Relaxed structures: Pm-3n W(100) on P42/mnm Bi2MgO6(100)

2 cells of W(100) on 1 of Bi2MgO6(100), with [010] along [010]; the film is strained by −3.1% and −4.2% in the plane and +2.3% along its normal. The learned potential PET-MAD placed the film on the substrate, for up to three pairs of terminations. DFT then relaxed up to 6 Å on each side of the interface, with the rest of the substrate held and the rest of the film rigid, and the same atoms of each slab alone.

The interface (20 Bi, 10 Mg, 60 O and 40 W atoms), relaxed in r2SCAN+rVV10:
130
Lattice="4.826 0 0 0 9.7636 0 0 0 50.4" pbc="T T F"
O 0.417 8.367 6.586
O 4.295 9.166 6.947
O 2.982 6.194 7.149
Bi 2.434 7.954 8.009
Bi 2.457 1.627 8.131
Mg 2.328 4.993 8.54
O 1.436 3.274 8.923
O 1.54 9.762 9.003
O 1.403 6.548 9.19
O 3.96 1.64 9.572
O 3.925 4.832 9.637
O 3.859 8.112 9.601
Mg 0.007 9.736 10.526
Bi 0.037 3.242 10.623
Bi 4.788 6.547 10.641
O 0.978 1.598 11.446
O 0.997 4.881 11.496
O 0.891 8.175 11.556
O 3.352 0.003 12.026
O 3.339 3.256 12.05
O 3.304 6.475 12.074
Bi 2.413 1.628 13.019
Mg 2.413 4.882 13.019
Bi 2.413 8.135 13.019
O 1.486 3.273 13.945
O 1.486 6.491 13.945
O 1.458 0 13.973
O 3.899 1.609 14.505
O 3.871 4.882 14.477
O 3.899 8.155 14.505
Mg 0 0 15.432
Bi 0 3.253 15.432
Bi 0 6.51 15.432
O 0.927 1.609 16.358
O 0.955 4.882 16.386
O 0.927 8.155 16.358
O 3.368 0 16.89
O 3.34 3.273 16.918
O 3.34 6.491 16.918
Bi 2.413 1.628 17.845
Mg 2.413 4.882 17.845
Bi 2.413 8.135 17.845
O 1.458 0 18.799
O 1.486 3.273 18.771
O 1.486 6.491 18.771
O 3.899 1.609 19.331
O 3.871 4.882 19.303
O 3.899 8.155 19.331
Mg 0 0 20.258
Bi 0 3.253 20.258
Bi 0 6.51 20.258
O 0.927 1.609 21.184
O 0.955 4.882 21.212
O 0.927 8.155 21.184
O 3.368 0 21.716
O 3.34 3.273 21.744
O 3.34 6.491 21.744
Bi 2.413 1.628 22.671
Mg 2.413 4.882 22.671
Bi 2.413 8.135 22.671
O 1.458 0 23.625
O 1.486 3.273 23.597
O 1.486 6.491 23.597
O 3.871 4.882 24.129
O 3.899 1.609 24.157
O 3.899 8.155 24.157
Mg 0 0 25.084
Bi 0 3.253 25.084
Bi 0 6.51 25.084
O 0.989 1.591 26.03
O 0.957 4.901 26.042
O 0.845 8.121 26.228
O 3.439 3.354 26.659
O 3.405 6.366 26.708
O 3.612 0.046 26.879
Bi 2.488 1.72 27.442
Mg 2.312 4.834 27.45
Bi 2.359 7.909 27.647
O 1.504 3.305 28.433
Mg 4.499 9.713 28.684
O 1.494 0.484 28.861
O 1.668 6.136 28.879
O 3.842 1.716 29.14
Bi 0.732 2.369 30.117
O 4.056 8.677 30.305
Bi 0.265 6.254 30.43
O 4.127 4.192 30.536
O 1.721 5.141 31.83
O 1.899 7.821 31.82
O 3.266 1.268 31.852
W 3.367 9.142 31.978
W 3.446 4.045 32.337
W 2.062 6.498 33.399
W 0.823 8.889 33.381
W 0.912 4.042 33.494
W 2.074 1.608 33.614
W 4.49 1.627 33.609
W 4.447 6.428 33.825
W 3.267 8.905 34.794
W 3.292 4.039 34.924
W 0.863 0.385 36.059
W 3.275 1.591 36.146
W 0.867 2.831 36.134
W 0.882 5.255 36.144
W 0.879 7.722 36.106
W 3.266 6.503 36.151
W 3.303 4.051 37.446
W 3.302 8.935 37.409
W 2.101 1.611 38.706
W 4.512 1.61 38.705
W 0.893 4.052 38.706
W 2.101 6.493 38.706
W 4.512 6.492 38.705
W 0.893 8.933 38.706
W 3.307 4.053 40.018
W 3.307 8.934 40.018
W 3.306 1.611 41.232
W 3.306 6.493 41.232
W 0.894 0.382 41.261
W 0.892 2.837 41.26
W 0.894 5.264 41.261
W 0.892 7.719 41.26
W 3.304 4.05 42.716
W 3.304 8.932 42.716
W 4.52 1.606 43.645
W 4.52 6.488 43.645
W 2.104 1.615 43.652
W 2.104 6.497 43.652
W 0.893 4.052 43.853
W 0.893 8.934 43.853

The slab of P42/mnm Bi2MgO6(100) alone (20 Bi, 10 Mg and 60 O atoms), relaxed in r2SCAN+rVV10:
90
Lattice="4.826 0 0 0 9.7636 0 0 0 38.4" pbc="T T F"
O 0.417 8.367 6.737
O 4.295 9.166 7.098
O 2.982 6.194 7.299
Bi 2.434 7.954 8.16
Bi 2.457 1.627 8.282
Mg 2.328 4.993 8.691
O 1.436 3.274 9.074
O 1.54 9.762 9.154
O 1.403 6.548 9.34
O 3.96 1.64 9.723
O 3.925 4.832 9.787
O 3.859 8.112 9.752
Mg 0.007 9.736 10.677
Bi 0.037 3.242 10.774
Bi 4.788 6.547 10.792
O 0.978 1.598 11.597
O 0.997 4.881 11.647
O 0.891 8.175 11.706
O 3.352 0.003 12.176
O 3.339 3.256 12.2
O 3.304 6.475 12.225
Bi 2.413 1.628 13.169
Mg 2.413 4.882 13.169
Bi 2.413 8.135 13.169
O 1.458 0 14.124
O 1.486 3.273 14.096
O 1.486 6.491 14.096
O 3.871 4.882 14.628
O 3.899 1.609 14.656
O 3.899 8.155 14.656
Mg 0 0 15.582
Bi 0 3.253 15.582
Bi 0 6.51 15.582
O 0.927 1.609 16.509
O 0.955 4.882 16.537
O 0.927 8.155 16.509
O 3.368 0 17.041
O 3.34 3.273 17.069
O 3.34 6.491 17.069
Bi 2.413 1.628 17.995
Mg 2.413 4.882 17.995
Bi 2.413 8.135 17.995
O 1.486 3.273 18.922
O 1.486 6.491 18.922
O 1.458 0 18.95
O 3.899 1.609 19.482
O 3.871 4.882 19.454
O 3.899 8.155 19.482
Mg 0 0 20.408
Bi 0 3.253 20.408
Bi 0 6.51 20.408
O 0.927 1.609 21.335
O 0.927 8.155 21.335
O 0.955 4.882 21.363
O 3.368 0 21.867
O 3.34 3.273 21.895
O 3.34 6.491 21.895
Bi 2.413 1.628 22.821
Mg 2.413 4.882 22.821
Bi 2.413 8.135 22.821
O 1.486 3.273 23.748
O 1.486 6.491 23.748
O 1.458 0 23.776
O 3.899 1.609 24.308
O 3.871 4.882 24.28
O 3.899 8.155 24.308
Mg 0 0 25.234
Bi 0 3.253 25.234
Bi 0 6.51 25.234
O 0.911 1.595 26.153
O 0.95 4.888 26.207
O 0.93 8.138 26.184
O 3.396 0.001 26.732
O 3.309 3.292 26.68
O 3.388 6.484 26.779
Bi 2.37 1.67 27.624
Bi 2.452 8.128 27.624
Mg 2.431 4.857 27.729
O 1.431 3.228 28.628
O 1.541 6.524 28.646
O 1.496 9.706 28.604
O 3.817 1.654 29.053
O 3.96 4.908 29.197
O 3.85 8.147 29.296
Mg 4.735 0.097 29.723
Bi 0.043 6.491 30.089
Bi 0.023 3.057 30.28
O 0.584 1.287 31.1
O 1.888 4.306 31.279
O 2.869 3.548 31.675

The strained slab of Pm-3n W(100) alone (40 W atoms), relaxed in r2SCAN+rVV10:
40
Lattice="4.826 0 0 0 9.7636 0 0 0 25.6" pbc="T T F"
W 3.322 4.042 7.094
W 3.322 8.924 7.094
W 0.909 4.042 8.117
W 0.909 8.924 8.118
W 2.132 1.601 8.277
W 4.513 1.601 8.277
W 2.132 6.482 8.277
W 4.513 6.483 8.277
W 3.322 4.042 9.537
W 3.322 8.924 9.537
W 0.909 0.377 10.771
W 3.322 1.601 10.831
W 0.909 2.825 10.772
W 0.909 5.258 10.771
W 3.322 6.482 10.831
W 0.909 7.706 10.772
W 3.322 4.042 12.121
W 3.322 8.924 12.121
W 2.117 1.601 13.379
W 4.528 1.601 13.378
W 0.909 4.042 13.379
W 2.117 6.483 13.379
W 4.528 6.482 13.378
W 0.909 8.923 13.379
W 3.323 4.043 14.691
W 3.323 8.924 14.691
W 0.911 0.372 15.934
W 3.322 1.601 15.905
W 0.908 2.827 15.933
W 0.911 5.254 15.934
W 3.322 6.483 15.905
W 0.908 7.709 15.933
W 3.32 4.04 17.389
W 3.32 8.922 17.389
W 2.12 1.605 18.325
W 4.536 1.596 18.318
W 2.12 6.487 18.325
W 4.536 6.478 18.318
W 0.909 4.042 18.526
W 0.909 8.924 18.526

The interface (20 Bi, 10 Mg, 60 O and 40 W atoms), relaxed in r2SCAN+rVV10:
130
Lattice="4.826 0 0 0 9.7636 0 0 0 50.4" pbc="T T F"
O 3.228 0.003 6.717
O 3.101 3.218 6.746
O 3.107 6.549 6.746
Bi 2.489 1.655 7.797
Mg 2.482 4.885 7.78
Bi 2.491 8.113 7.796
O 1.325 0 8.57
O 1.348 3.26 8.65
O 1.346 6.506 8.647
O 3.851 1.59 9.337
O 3.821 4.882 9.295
O 3.849 8.175 9.34
Mg 0.003 0 10.231
Bi 4.823 3.255 10.231
Bi 4.823 6.511 10.229
O 0.953 1.609 11.122
O 0.952 8.155 11.124
O 0.958 4.883 11.168
O 3.371 0 11.699
O 3.345 3.265 11.71
O 3.345 6.498 11.71
Bi 2.413 1.628 12.641
Mg 2.413 4.882 12.641
Bi 2.413 8.135 12.641
O 1.458 0 13.596
O 1.486 3.273 13.568
O 1.486 6.491 13.568
O 3.899 1.609 14.128
O 3.871 4.882 14.1
O 3.899 8.155 14.128
Mg 0 0 15.055
Bi 0 3.253 15.055
Bi 0 6.51 15.055
O 0.927 1.609 15.981
O 0.955 4.882 16.009
O 0.927 8.155 15.981
O 3.368 0 16.513
O 3.34 3.273 16.541
O 3.34 6.491 16.541
Bi 2.413 1.628 17.467
Mg 2.413 4.882 17.467
Bi 2.413 8.135 17.467
O 1.458 0 18.422
O 1.486 3.273 18.394
O 1.486 6.491 18.394
O 3.871 4.882 18.926
O 3.899 1.609 18.954
O 3.899 8.155 18.954
Mg 0 0 19.881
Bi 0 3.253 19.881
Bi 0 6.51 19.881
O 0.927 1.609 20.807
O 0.955 4.882 20.835
O 0.927 8.155 20.807
O 3.368 0 21.339
O 3.34 3.273 21.367
O 3.34 6.491 21.367
Bi 2.413 1.628 22.293
Mg 2.413 4.882 22.293
Bi 2.413 8.135 22.293
O 1.458 0 23.248
O 1.486 3.273 23.22
O 1.486 6.491 23.22
O 3.899 1.609 23.78
O 3.871 4.882 23.752
O 3.899 8.155 23.78
Mg 0 0 24.706
Bi 0 3.253 24.706
Bi 0 6.51 24.706
O 0.915 1.635 25.771
O 0.839 4.898 25.755
O 0.968 8.073 25.767
O 3.41 3.346 26.26
O 3.438 9.687 26.326
O 3.459 6.423 26.37
Mg 2.301 4.805 26.913
Bi 2.438 1.644 27.239
Bi 2.46 8.121 27.259
O 1.68 6.36 28.215
O 1.384 3.717 28.373
Bi 4.548 5.688 28.382
O 1.521 9.504 28.434
O 3.992 7.678 28.837
Mg 0.353 8.87 29.807
O 3.768 0.354 30.307
Bi 0.846 3.008 30.271
O 4.087 4.509 30.462
O 1.486 8.846 31.641
O 1.53 5.954 31.746
O 2.995 2.435 31.814
W 2.965 0.426 31.914
W 2.836 4.546 31.945
W 1.647 7.412 33.237
W 0.411 0.07 33.292
W 0.396 4.992 33.332
W 1.641 2.532 33.587
W 4.076 2.529 33.631
W 4.045 7.425 33.731
W 2.831 0.073 34.726
W 2.817 5.012 34.699
W 0.411 1.316 36.01
W 0.408 3.771 36.014
W 0.427 6.191 36.008
W 2.805 7.422 36.044
W 0.423 8.658 36.012
W 2.814 2.544 36.074
W 2.848 0.099 37.315
W 2.848 4.987 37.312
W 0.44 0.103 38.599
W 1.648 2.544 38.599
W 4.059 2.544 38.598
W 0.44 4.985 38.599
W 1.648 7.426 38.599
W 4.059 7.426 38.598
W 2.854 0.104 39.911
W 2.854 4.986 39.911
W 2.853 2.544 41.125
W 2.853 7.426 41.125
W 0.441 1.315 41.154
W 0.439 3.77 41.153
W 0.441 6.197 41.154
W 0.439 8.652 41.153
W 2.851 0.102 42.609
W 2.851 4.983 42.609
W 1.651 2.548 43.545
W 4.067 2.539 43.538
W 1.651 7.43 43.545
W 4.067 7.421 43.538
W 0.44 0.104 43.746
W 0.44 4.986 43.746

The slab of P42/mnm Bi2MgO6(100) alone (20 Bi, 10 Mg and 60 O atoms), relaxed in r2SCAN+rVV10:
90
Lattice="4.826 0 0 0 9.7636 0 0 0 38.4" pbc="T T F"
O 3.228 0.003 7.242
O 3.101 3.218 7.271
O 3.107 6.549 7.271
Bi 2.489 1.655 8.322
Mg 2.482 4.885 8.305
Bi 2.491 8.113 8.321
O 1.325 0 9.095
O 1.348 3.26 9.175
O 1.346 6.506 9.172
O 3.821 4.882 9.82
O 3.851 1.59 9.862
O 3.849 8.175 9.864
Mg 0.003 0 10.756
Bi 4.823 3.255 10.757
Bi 4.823 6.511 10.754
O 0.953 1.609 11.647
O 0.952 8.155 11.649
O 0.958 4.883 11.693
O 3.371 0 12.224
O 3.345 3.265 12.235
O 3.345 6.498 12.235
Bi 2.413 1.628 13.167
Mg 2.413 4.882 13.167
Bi 2.413 8.135 13.167
O 1.458 0 14.121
O 1.486 3.273 14.093
O 1.486 6.491 14.093
O 3.871 4.882 14.625
O 3.899 1.609 14.653
O 3.899 8.155 14.653
Mg 0 0 15.579
Bi 0 3.253 15.579
Bi 0 6.51 15.579
O 0.927 1.609 16.506
O 0.955 4.882 16.534
O 0.927 8.155 16.506
O 3.368 0 17.038
O 3.34 3.273 17.066
O 3.34 6.491 17.066
Bi 2.413 1.628 17.992
Mg 2.413 4.882 17.992
Bi 2.413 8.135 17.992
O 1.458 0 18.947
O 1.486 3.273 18.919
O 1.486 6.491 18.919
O 3.899 1.609 19.479
O 3.871 4.882 19.451
O 3.899 8.155 19.479
Mg 0 0 20.405
Bi 0 3.253 20.405
Bi 0 6.51 20.405
O 0.927 1.609 21.332
O 0.927 8.155 21.332
O 0.955 4.882 21.36
O 3.368 0 21.864
O 3.34 3.273 21.892
O 3.34 6.491 21.892
Bi 2.413 1.628 22.818
Mg 2.413 4.882 22.818
Bi 2.413 8.135 22.818
O 1.486 3.273 23.745
O 1.486 6.491 23.745
O 1.458 0 23.773
O 3.899 1.609 24.305
O 3.871 4.882 24.277
O 3.899 8.155 24.305
Mg 0 0 25.231
Bi 0 3.253 25.231
Bi 0 6.51 25.231
O 0.942 1.618 26.149
O 0.942 8.146 26.149
O 0.966 4.882 26.163
O 3.371 0 26.699
O 3.371 3.275 26.741
O 3.371 6.489 26.741
Bi 2.409 1.628 27.642
Mg 2.423 4.882 27.638
Bi 2.409 8.136 27.642
O 1.433 3.296 28.52
O 1.434 6.469 28.521
O 1.402 0 28.567
O 3.757 1.633 29.212
O 3.757 8.13 29.212
O 3.748 4.883 29.301
Mg 0.059 0.001 30.084
Bi 0.088 3.237 30.073
Bi 0.088 6.529 30.074
O 0.68 1.668 31.12
O 0.848 4.883 31.135
O 0.68 8.098 31.121

The interface (20 Bi, 10 Mg, 60 O and 40 W atoms), relaxed in r2SCAN+rVV10:
130
Lattice="4.826 0 0 0 9.7636 0 0 0 50.4" pbc="T T F"
O 3.228 0.003 6.566
O 3.101 3.218 6.595
O 3.107 6.549 6.595
Bi 2.489 1.655 7.646
Mg 2.482 4.885 7.629
Bi 2.491 8.113 7.645
O 1.325 0 8.42
O 1.348 3.26 8.499
O 1.346 6.506 8.496
O 3.821 4.882 9.144
O 3.851 1.59 9.186
O 3.849 8.175 9.189
Mg 0.003 0 10.08
Bi 4.823 3.255 10.081
Bi 4.823 6.511 10.079
O 0.953 1.609 10.971
O 0.958 4.883 11.017
O 0.952 8.155 10.973
O 3.371 0 11.549
O 3.345 3.265 11.559
O 3.345 6.498 11.559
Bi 2.413 1.628 12.491
Mg 2.413 4.882 12.491
Bi 2.413 8.135 12.491
O 1.458 0 13.445
O 1.486 3.273 13.417
O 1.486 6.491 13.417
O 3.871 4.882 13.949
O 3.899 1.609 13.977
O 3.899 8.155 13.977
Mg 0 0 14.904
Bi 0 3.253 14.904
Bi 0 6.51 14.904
O 0.927 1.609 15.83
O 0.927 8.155 15.83
O 0.955 4.882 15.858
O 3.368 0 16.362
O 3.34 3.273 16.39
O 3.34 6.491 16.39
Bi 2.413 1.628 17.317
Mg 2.413 4.882 17.317
Bi 2.413 8.135 17.317
O 1.486 3.273 18.243
O 1.486 6.491 18.243
O 1.458 0 18.271
O 3.899 1.609 18.803
O 3.871 4.882 18.775
O 3.899 8.155 18.803
Mg 0 0 19.73
Bi 0 3.253 19.73
Bi 0 6.51 19.73
O 0.927 1.609 20.656
O 0.955 4.882 20.684
O 0.927 8.155 20.656
O 3.368 0 21.188
O 3.34 3.273 21.216
O 3.34 6.491 21.216
Bi 2.413 1.628 22.143
Mg 2.413 4.882 22.143
Bi 2.413 8.135 22.143
O 1.458 0 23.097
O 1.486 3.273 23.069
O 1.486 6.491 23.069
O 3.899 1.609 23.629
O 3.871 4.882 23.601
O 3.899 8.155 23.629
Mg 0 0 24.556
Bi 0 3.253 24.556
Bi 0 6.51 24.556
O 0.903 1.605 25.532
O 0.899 8.153 25.538
O 0.941 4.88 25.555
O 3.372 3.279 26.114
O 3.372 6.472 26.101
O 3.397 9.758 26.06
Bi 2.425 8.112 26.941
Bi 2.413 1.639 26.951
Mg 2.402 4.876 27.026
O 1.498 3.235 28.022
O 1.517 6.521 28.012
O 1.536 9.749 27.983
O 3.869 1.537 28.512
O 3.876 4.884 28.557
O 3.818 8.167 28.559
Mg 4.808 9.723 29.086
Bi 4.76 3.172 29.441
Bi 4.798 6.546 29.445
O 2.101 2.321 30.897
O 0.893 9.497 30.997
O 1.174 4.893 31.163
W 2.069 1.07 32.393
W 2.142 3.507 32.47
W 4.508 4.748 32.507
W 2.043 8.383 32.531
W 4.409 9.598 32.46
W 2.13 5.989 32.611
W 4.476 2.294 33.617
W 4.468 7.187 33.606
W 2.063 2.292 34.995
W 0.851 4.738 35.012
W 3.27 4.741 35.029
W 2.052 7.189 35.047
W 0.833 9.623 34.989
W 3.251 9.621 35.002
W 4.462 2.296 36.245
W 4.454 7.181 36.269
W 2.044 1.077 37.577
W 2.048 3.515 37.576
W 4.459 4.737 37.577
W 2.044 5.959 37.577
W 2.048 8.397 37.576
W 4.459 9.619 37.577
W 4.459 2.296 38.848
W 4.459 7.177 38.848
W 2.047 2.296 40.123
W 2.047 7.178 40.123
W 0.833 4.736 40.162
W 3.264 4.736 40.163
W 0.833 9.618 40.162
W 3.264 9.618 40.163
W 4.461 2.295 41.436
W 4.461 7.177 41.436
W 2.047 1.067 42.617
W 2.051 3.522 42.614
W 2.047 5.948 42.617
W 2.051 8.404 42.614
W 4.463 4.735 42.872
W 4.463 9.617 42.872
W 4.455 2.292 43.882
W 4.455 7.174 43.882

The strained slab of Pm-3n W(100) alone (40 W atoms), relaxed in r2SCAN+rVV10:
40
Lattice="4.826 0 0 0 9.7636 0 0 0 25.6" pbc="T T F"
W 4.472 4.667 7.089
W 4.472 9.549 7.088
W 2.059 1.007 7.261
W 2.058 3.446 7.263
W 2.059 5.889 7.262
W 2.059 8.328 7.263
W 4.471 2.226 8.172
W 4.471 7.108 8.172
W 2.058 2.226 9.689
W 0.841 4.667 9.658
W 3.276 4.667 9.658
W 2.058 7.108 9.689
W 0.842 9.549 9.658
W 3.276 9.549 9.657
W 4.471 2.226 10.89
W 4.471 7.108 10.89
W 2.057 1.007 12.224
W 2.06 3.445 12.223
W 4.471 4.667 12.224
W 2.057 5.889 12.224
W 2.06 8.327 12.223
W 4.471 9.549 12.224
W 4.471 2.225 13.495
W 4.471 7.107 13.495
W 2.059 2.226 14.77
W 0.845 4.666 14.809
W 3.276 4.666 14.809
W 2.059 7.107 14.77
W 0.845 9.548 14.809
W 3.276 9.548 14.809
W 4.473 2.225 16.082
W 4.473 7.107 16.082
W 2.059 0.996 17.263
W 2.064 3.452 17.26
W 2.059 5.878 17.263
W 2.064 8.334 17.26
W 4.475 4.665 17.519
W 4.475 9.547 17.519
W 4.467 2.222 18.529
W 4.467 7.104 18.529
